Relaxed crystal structures

HfMo2O5 (C2/m), relaxed in r2SCAN:
{"group": "C2/m", "cell": {"a": 8.515, "b": 3.224, "c": 7.412, "beta": 115}, "sites": [["Hf", "2a", 0, 0, 0], ["Mo", "4i", 0.3904, 0, 0.581], ["O", "2c", 0, 0, 0.5], ["O", "4i", 0.1927, 0, 0.2923], ["O", "4i", 0.4208, 0, 0.1212]]}

HfMo2O5 (P-1), relaxed in r2SCAN:
{"group": "P-1", "cell": {"a": 5.527, "b": 5.741, "c": 6.583, "alpha": 78.77, "beta": 103.06, "gamma": 74.75}, "sites": [["Hf", "2i", 0.3303, 0.8662, 0.135], ["Mo", "2i", 0.9144, 0.2101, 0.3295], ["Mo", "2i", 0.924, 0.6566, 0.3229], ["O", "2i", -0.0027, 0.229, 0.0096], ["O", "2i", 0.2052, 0.8453, 0.3998], ["O", "2i", 0.2269, 0.3305, 0.4242], ["O", "2i", 0.6468, 0.0239, 0.184], ["O", "2i", 0.614, 0.541, 0.2]]}

HfMo2O5 (P21/c), relaxed in r2SCAN:
{"group": "P2_1/c", "cell": {"a": 27.014, "b": 5.037, "c": 5.401, "beta": 89.77}, "sites": [["Mo", "4e", 0.0058, 0.2665, 0.1165], ["Mo", "4e", 0.0791, -0.0463, 0.0518], ["Mo", "4e", 0.1809, 0.0198, 0.7329], ["Mo", "4e", 0.2623, 0.9869, 0.5221], ["Hf", "4e", 0.363, 0.032, 0.19], ["Hf", "4e", 0.4485, 0.9639, 0.666], ["O", "4e", 0.0651, 0.2029, 0.3579], ["O", "4e", 0.1127, 0.6769, 0.2415], ["O", "4e", 0.1555, 0.3125, 0.5445], ["O", "4e", 0.2017, 0.7892, 0.4477], ["O", "4e", 0.2431, 0.2136, 0.8102], ["O", "4e", 0.2947, 0.6913, 0.715], ["O", "4e", 0.3283, 0.3317, 0.02], ["O", "4e", 0.396, 0.7597, 0.9467], ["O", "4e", 0.4163, 0.2514, 0.8982], ["O", "4e", 0.4883, 0.6896, 0.8545]]}

HfMo2O5 (C2/m), relaxed in r2SCAN:
{"group": "C2/m", "cell": {"a": 36.342, "b": 5.724, "c": 5.902, "beta": 97.54}, "sites": [["Hf", "2b", 0, 0.5, 0], ["Hf", "2c", 0, 0, 0.5], ["Hf", "4i", 0.1323, 0, 0.1423], ["Hf", "4i", 0.6303, 0, 0.6236], ["Mo", "4i", 0.2514, 0, 0.2638], ["Mo", "4i", 0.2513, 0, 0.7318], ["Mo", "8j", 0.1981, 0.2276, 0.4567], ["Mo", "8j", 0.0666, 0.2219, 0.821], ["O", "4e", 0.25, 0.25, 0], ["O", "4i", 0.1927, 0, 0.1818], ["O", "4i", 0.6935, 0, 0.2262], ["O", "4i", 0.1945, 0, 0.7161], ["O", "4i", 0.691, 0, 0.6855], ["O", "8j", 0.1392, 0.2444, 0.3952], ["O", "8j", 0.1212, 0.2453, 0.8723], ["O", "4i", 0.0743, 0, 0.0902], ["O", "4i", 0.5576, 0, 0.0311], ["O", "4i", 0.0585, 0, 0.5566], ["O", "4i", 0.5739, 0, 0.6015], ["O", "8j", 0.0096, 0.2446, 0.7618]]}

HfMo2O5 (Pc), relaxed in r2SCAN:
{"group": "Pc", "cell": {"a": 33.315, "b": 5.007, "c": 5.518, "beta": 90.17}, "sites": [["Mo", "2a", 0.003, 0.0155, 0.117], ["Mo", "2a", 1.012, 0.4682, 0.8714], ["Mo", "2a", 0.0721, 0.7235, 0.0504], ["Mo", "2a", 0.1511, 0.7625, 0.7249], ["Mo", "2a", 0.217, 0.7411, 0.5193], ["Mo", "2a", 0.2942, 0.7581, 0.208], ["Mo", "2a", 0.3598, 0.7419, 1.0039], ["Mo", "2a", 0.4369, 0.7593, 0.694], ["Mo", "2a", 0.5022, 0.742, 0.4881], ["Mo", "2a", 0.9491, 0.6987, 0.9335], ["Hf", "2a", 0.5817, 0.7674, 0.1533], ["Hf", "2a", 0.6532, 0.7184, 0.599], ["Hf", "2a", 0.7357, 0.7858, 0.2623], ["Hf", "2a", 0.805, 0.711, 0.7464], ["Hf", "2a", 0.8883, 0.7913, 0.4287], ["O", "2a", 0.0503, 0.9221, 0.3654], ["O", "2a", 0.0966, 0.4314, 0.2416], ["O", "2a", 0.1284, 0.0489, 0.5221], ["O", "2a", 0.1678, 0.5334, 0.4441], ["O", "2a", 0.2006, 0.9648, 0.8014], ["O", "2a", 0.2395, 0.4421, 0.7132], ["O", "2a", 0.2718, 0.0585, 1.0146], ["O", "2a", 0.3106, 0.5377, 0.9236], ["O", "2a", 0.3435, 0.9625, 0.2879], ["O", "2a", 0.3825, 0.4423, 0.1976], ["O", "2a", 0.4147, 0.0576, 0.4983], ["O", "2a", 0.454, 0.5329, 0.4138], ["O", "2a", 0.4864, 0.9709, 0.7696], ["O", "2a", 0.5283, 0.4535, 0.695], ["O", "2a", 0.5574, 0.0776, 0.98], ["O", "2a", 0.611, 0.5265, 0.9005], ["O", "2a", 0.6302, 0.0313, 0.7998], ["O", "2a", 0.6868, 0.4568, 0.7995], ["O", "2a", 0.7049, 0.0543, 0.066], ["O", "2a", 0.7641, 0.5076, 1.0298], ["O", "2a", 0.7799, 0.0023, 0.9727], ["O", "2a", 0.8384, 0.4417, 0.938], ["O", "2a", 0.8572, 0.0547, 0.223], ["O", "2a", 0.9116, 0.5077, 0.1776], ["O", "2a", 0.9347, 0.0131, 0.1719]]}

HfMo2O5 (Cc), relaxed in r2SCAN:
{"group": "Cc", "cell": {"a": 67.22, "b": 5.036, "c": 5.438, "beta": 86.64}, "sites": [["Mo", "4a", 0.0063, 0.0455, 0.112], ["Mo", "4a", 0.0011, 0.5065, 0.8724], ["Mo", "4a", 0.0344, 0.6989, 0.0004], ["Mo", "4a", 0.0758, 0.769, 0.6552], ["Mo", "4a", 0.1086, 0.7403, 0.4225], ["Mo", "4a", 0.147, 0.7584, 0.0777], ["Mo", "4a", 0.1796, 0.7419, 0.8461], ["Mo", "4a", 0.218, 0.7596, 0.5036], ["Mo", "4a", 0.2506, 0.7397, 0.2715], ["Mo", "4a", 0.4737, 0.6947, 0.5884], ["Hf", "4a", 0.2908, 0.7799, -0.0869], ["Hf", "4a", 0.3253, 0.7136, 0.3621], ["Hf", "4a", 0.3667, 0.7898, 0.002], ["Hf", "4a", 0.4008, 0.7086, 0.4664], ["Hf", "4a", 0.4424, 0.7948, 0.1177], ["O", "4a", 0.0294, 0.9457, 0.3223], ["O", "4a", 0.0482, 0.4229, 0.1815], ["O", "4a", 0.0659, 0.0597, 0.4729], ["O", "4a", 0.0839, 0.5431, 0.362], ["O", "4a", 0.1009, 0.9581, 0.7174], ["O", "4a", 0.1198, 0.4372, 0.6014], ["O", "4a", 0.136, 0.0637, 0.8978], ["O", "4a", 0.1551, 0.5413, 0.7825], ["O", "4a", 0.1716, 0.9591, 0.1408], ["O", "4a", 0.1908, 0.4381, 0.0265], ["O", "4a", 0.207, 0.0619, 0.3219], ["O", "4a", 0.2264, 0.5369, 0.2119], ["O", "4a", 0.2427, 0.9652, 0.5642], ["O", "4a", 0.2637, 0.4421, 0.459], ["O", "4a", 0.2773, 0.0809, 0.7521], ["O", "4a", 0.3044, 0.5128, 0.6597], ["O", "4a", 0.3128, 0.0062, 0.5975], ["O", "4a", 0.3417, 0.4436, 0.5423], ["O", "4a", 0.3508, 0.0592, 0.8216], ["O", "4a", 0.3802, 0.505, 0.7565], ["O", "4a", 0.3879, -0.0029, 0.7099], ["O", "4a", 0.4173, 0.44, 0.6453], ["O", "4a", 0.4263, 0.0574, -0.0706], ["O", "4a", 0.4546, 0.4998, 0.8628], ["O", "4a", 0.4637, -0.0066, 0.843]]}

HfMo2O5 (Pm-3n), relaxed in r2SCAN:
{"group": "Pm-3n", "cell": {"a": 8.314}, "sites": [["Hf", "6c", 0.25, 0, 0.5], ["Mo", "12f", 0.2299, 0, 0], ["O", "6b", 0, 0.5, 0.5], ["O", "24k", 0, 0.2471, 0.2384]]}

HfMo2O5 (P-1), relaxed in r2SCAN:
{"group": "P-1", "cell": {"a": 6.53, "b": 9.055, "c": 10.153, "alpha": 99.09, "beta": 64.24, "gamma": 77.46}, "sites": [["Hf", "1b", 0, 0, 0.5], ["Hf", "2i", 0.6124, 0.5843, 0.6001], ["Hf", "2i", 0.9402, 0.4805, 0.2473], ["Mo", "2i", 0.2039, 0.0282, 0.9485], ["Mo", "2i", 0.1321, 0.1639, 0.74], ["Mo", "2i", 0.6871, 0.1176, 0.8483], ["Mo", "2i", 0.7872, 0.2732, 0.0385], ["Mo", "2i", 0.0954, 0.8725, 0.7392], ["O", "2i", 0.8548, 0.2029, 0.6821], ["O", "2i", 0.7256, 0.3765, 0.423], ["O", "2i", 0.636, 0.4722, 0.2184], ["O", "2i", 0.4835, 0.6878, -0.0023], ["O", "2i", 0.3869, 0.8146, 0.7791], ["O", "2i", 0.2605, 0.9699, 0.5694], ["O", "2i", 0.1638, 0.0899, 0.3217], ["O", "2i", 0.0598, 0.2461, 0.1004], ["O", "2i", 0.949, 0.3817, 0.8908], ["O", "2i", 0.8422, 0.5649, 0.6699], ["O", "2i", 0.7362, 0.6849, 0.4159], ["O", "2i", 0.612, 0.864, 0.2097], ["O", "1d", 0.5, 0, 0]]}

HfMo2O5 (C2/c), relaxed in r2SCAN:
{"group": "C2/c", "cell": {"a": 15.536, "b": 4.636, "c": 6.05, "beta": 122.33}, "sites": [["Hf", "4c", 0.25, 0.25, 0], ["Mo", "8f", 0.046, 0.2489, 0.0167], ["O", "4e", 0, 0.095, 0.25], ["O", "8f", 0.1016, 0.5907, 0.2802], ["O", "8f", 0.1936, 0.0843, 0.2238]]}

HfMo2O5 (C2/c), relaxed in r2SCAN:
{"group": "C2/c", "cell": {"a": 63.485, "b": 4.671, "c": 6.116, "beta": 89.99}, "sites": [["Hf", "4d", 0.25, 0.25, 0.5], ["Hf", "8f", 0.1661, 0.2424, 0.1006], ["Hf", "8f", 0.2079, 0.2517, 0.7973], ["Mo", "8f", 0.01, 0.2502, 0.9609], ["Mo", "8f", 0.0473, 0.2499, 0.7564], ["Mo", "8f", 0.0672, 0.7507, 0.6782], ["Mo", "8f", 0.105, 0.7494, 0.4693], ["Mo", "8f", 0.1242, 0.2478, 0.3885], ["O", "4e", 0, 0.0847, 0.25], ["O", "8f", 0.0192, 0.5833, 0.1539], ["O", "8f", 0.0381, 0.0834, 0.0638], ["O", "8f", 0.0573, 0.5851, 0.9674], ["O", "8f", 0.0766, 0.0849, 0.8703], ["O", "8f", 0.0954, 0.5841, 0.7792], ["O", "8f", 0.115, 0.087, 0.6795], ["O", "8f", 0.1353, 0.5884, 0.58], ["O", "8f", 0.1542, 0.0727, 0.3912], ["O", "8f", 0.1782, 0.561, 0.3098], ["O", "8f", 0.1955, 0.0531, 0.0792], ["O", "8f", 0.2207, 0.5506, 0.0165], ["O", "8f", 0.2372, 0.0496, 0.7799]]}

Hf2Mo3O10 (P21/c), no spin, relaxed in r2SCAN:
{"group": "P2_1/c", "cell": {"a": 24.601, "b": 5.007, "c": 5.484, "beta": 93.83}, "sites": [["Mo", "4e", 0.0446, 0.9919, 0.9104], ["Mo", "4e", 0.1496, 0.0095, 0.6292], ["Mo", "4e", 0.2387, 0.9893, 0.4497], ["Hf", "4e", 0.3488, 0.0283, 0.1534], ["Hf", "4e", 0.4438, 0.9662, 0.6506], ["O", "4e", 0.0224, 0.2115, 0.1896], ["O", "4e", 0.0753, 0.6908, 0.1114], ["O", "4e", 0.119, 0.3095, 0.4276], ["O", "4e", 0.1725, 0.7845, 0.3535], ["O", "4e", 0.2166, 0.2176, 0.7266], ["O", "4e", 0.2741, 0.6959, 0.6607], ["O", "4e", 0.3112, 0.3268, 0.9678], ["O", "4e", 0.3854, 0.7613, 0.9231], ["O", "4e", 0.4086, 0.257, 0.8638], ["O", "4e", 0.4874, 0.6974, 0.8588]]}

HfMo2O5 (C2/c), relaxed in r2SCAN+rVV10:
{"group": "C2/c", "cell": {"a": 63.343, "b": 4.654, "c": 6.108, "beta": 89.96}, "sites": [["Hf", "4d", 0.25, 0.25, 0.5], ["Hf", "8f", 0.1661, 0.2425, 0.1018], ["Hf", "8f", 0.2079, 0.2517, 0.7978], ["Mo", "8f", 0.0099, 0.2502, 0.9608], ["Mo", "8f", 0.0474, 0.25, 0.7569], ["Mo", "8f", 0.0672, 0.7506, 0.6784], ["Mo", "8f", 0.105, 0.7494, 0.4706], ["Mo", "8f", 0.1241, 0.2481, 0.3897], ["O", "4e", 0, 0.0853, 0.25], ["O", "8f", 0.0192, 0.5832, 0.1539], ["O", "8f", 0.0381, 0.0833, 0.0642], ["O", "8f", 0.0573, 0.5858, 0.9677], ["O", "8f", 0.0766, 0.0848, 0.8707], ["O", "8f", 0.0953, 0.5841, 0.7804], ["O", "8f", 0.115, 0.0877, 0.6807], ["O", "8f", 0.1353, 0.5881, 0.5815], ["O", "8f", 0.1542, 0.073, 0.3929], ["O", "8f", 0.1782, 0.5612, 0.3107], ["O", "8f", 0.1955, 0.0527, 0.0798], ["O", "8f", 0.2207, 0.5499, 0.0172], ["O", "8f", 0.2372, 0.0487, 0.7796]]}

HfMo2O5 (P-1), relaxed in r2SCAN:
{"group": "P-1", "cell": {"a": 5.059, "b": 5.565, "c": 6.628, "alpha": 89.22, "beta": 84.93, "gamma": 75.18}, "sites": [["Hf", "2i", 0.124, 0.2243, 0.4005], ["Mo", "2i", 0.3128, 0.9418, 0.9135], ["Mo", "2i", 0.3326, 0.3998, 0.9073], ["O", "2i", -0.0033, 0.2591, 0.0317], ["O", "2i", 0.1724, 0.968, 0.6307], ["O", "2i", 0.1722, 0.4506, 0.6306], ["O", "2i", 0.3838, 0.911, 0.2191], ["O", "2i", 0.4116, 0.3766, 0.2125]]}

Sc2HfO5 (P-1), no spin, relaxed in r2SCAN:
{"group": "P-1", "cell": {"a": 5.342, "b": 5.912, "c": 6.487, "alpha": 88.76, "beta": 76.93, "gamma": 74.01}, "sites": [["Hf", "2i", 0.116, 0.2221, 0.3839], ["Sc", "2i", 0.2841, 0.9323, 0.8922], ["Sc", "2i", 0.3223, 0.419, 0.8592], ["O", "2i", 0.0143, 0.2544, 0.0425], ["O", "2i", 0.1611, 0.9774, 0.6182], ["O", "2i", 0.1773, 0.4522, 0.6018], ["O", "2i", 0.4122, 0.915, 0.1939], ["O", "2i", 0.4204, 0.3731, 0.1744]]}

Sc2HfO5 (C2/c), no spin, relaxed in r2SCAN:
{"group": "C2/c", "cell": {"a": 15.603, "b": 5.248, "c": 5.677, "beta": 125.13}, "sites": [["Hf", "4c", 0.25, 0.25, 0], ["Sc", "8f", 0.0648, 0.2463, 0.0772], ["O", "4e", 0, 0.0506, 0.25], ["O", "8f", 0.0943, 0.6031, 0.265], ["O", "8f", 0.2054, 0.0737, 0.2405]]}

HfMo2O5 (P-1), relaxed in r2SCAN+rVV10:
{"group": "P-1", "cell": {"a": 5.041, "b": 5.554, "c": 6.612, "alpha": 89.22, "beta": 84.81, "gamma": 75.13}, "sites": [["Hf", "2i", 0.1241, 0.2242, 0.4005], ["Mo", "2i", 0.3128, 0.9416, 0.9131], ["Mo", "2i", 0.3327, 0.4001, 0.907], ["O", "2i", -0.0038, 0.2594, 0.0317], ["O", "2i", 0.1744, 0.9672, 0.6301], ["O", "2i", 0.1739, 0.4503, 0.6302], ["O", "2i", 0.3822, 0.9106, 0.2195], ["O", "2i", 0.4104, 0.3777, 0.213]]}
